Relaxed crystal structures

BaPdZnP2 (I-4m2), relaxed in r2SCAN:
{"group": "I-4m2", "cell": {"a": 4.099, "c": 12.337}, "sites": [["Ba", "2a", 0, 0, 0], ["Pd", "2c", 0, 0.5, 0.25], ["Zn", "2d", 0, 0.5, 0.75], ["P", "4e", 0, 0, 0.3579]]}

Ca2Pd2Zn (Immm), relaxed in PBE:
{"group": "Immm", "cell": {"a": 4.279, "b": 5.789, "c": 8.797}, "sites": [["Zn", "2a", 0, 0, 0], ["Pd", "4h", 0, 0.2428, 0.5], ["Ca", "4j", 0.5, 0, 0.301]]}

CaPdZnP2 (I-4m2), relaxed in r2SCAN:
{"group": "I-4m2", "cell": {"a": 4.023, "c": 10.559}, "sites": [["Ca", "2a", 0, 0, 0], ["Pd", "2c", 0, 0.5, 0.25], ["Zn", "2d", 0, 0.5, 0.75], ["P", "4e", 0, 0, 0.3888]]}

YPdZnSi2 (I-4m2), relaxed in r2SCAN:
{"group": "I-4m2", "cell": {"a": 4.027, "c": 10.365}, "sites": [["Y", "2a", 0, 0, 0], ["Pd", "2c", 0, 0.5, 0.25], ["Zn", "2d", 0, 0.5, 0.75], ["Si", "4e", 0, 0, 0.388]]}

NaPdPtZn3 (P-6m2), relaxed in r2SCAN:
{"group": "P-6m2", "cell": {"a": 5.422, "c": 4.031}, "sites": [["Na", "1a", 0, 0, 0], ["Pt", "1c", "1/3", "2/3", 0], ["Pd", "1e", "2/3", "1/3", 0], ["Zn", "3k", 0.4996, 0.5004, 0.5]]}

NaIrPdZn3 (P-6m2), relaxed in r2SCAN:
{"group": "P-6m2", "cell": {"a": 5.426, "c": 3.977}, "sites": [["Na", "1a", 0, 0, 0], ["Ir", "1c", "1/3", "2/3", 0], ["Pd", "1e", "2/3", "1/3", 0], ["Zn", "3k", 0.4988, 0.5012, 0.5]]}

NaPd2CuZn2 (Cmmm), relaxed in r2SCAN:
{"group": "Cmmm", "cell": {"a": 5.319, "b": 8.963, "c": 4.115}, "sites": [["Na", "2a", 0, 0, 0], ["Pd", "4i", 0, 0.331, 0], ["Cu", "2c", 0.5, 0, 0.5], ["Zn", "4f", 0.25, 0.25, 0.5]]}

KPdPtZn3 (P-6m2), relaxed in r2SCAN:
{"group": "P-6m2", "cell": {"a": 5.802, "c": 3.872}, "sites": [["K", "1a", 0, 0, 0], ["Pt", "1c", "1/3", "2/3", 0], ["Pd", "1e", "2/3", "1/3", 0], ["Zn", "3k", 0.499, 0.501, 0.5]]}

BaRhPdZn3 (P-6m2), relaxed in r2SCAN:
{"group": "P-6m2", "cell": {"a": 5.798, "c": 3.953}, "sites": [["Ba", "1a", 0, 0, 0], ["Rh", "1c", "1/3", "2/3", 0], ["Pd", "1e", "2/3", "1/3", 0], ["Zn", "3k", 0.4966, 0.5034, 0.5]]}

NaPdPtZn3 (P6/mmm), relaxed in r2SCAN:
{"group": "P6/mmm", "cell": {"a": 5.422, "c": 8.065}, "sites": [["Na", "1a", 0, 0, 0], ["Na", "1b", 0, 0, 0.5], ["Pt", "2c", "1/3", "2/3", 0], ["Pd", "2d", "1/3", "2/3", 0.5], ["Zn", "6i", 0.5, 0, 0.2499]]}

NaPdPtZn3 (C2221), relaxed in r2SCAN:
{"group": "C222_1", "cell": {"a": 9.636, "b": 8.207, "c": 5.6}, "sites": [["Na", "4b", 0, 0.8792, 0.25], ["Pt", "4a", 0.2833, 0, 0], ["Pd", "4a", 0.7197, 0, 0], ["Zn", "4b", 0, 0.4748, 0.25], ["Zn", "8c", 0.2097, 0.2401, 0.2491]]}
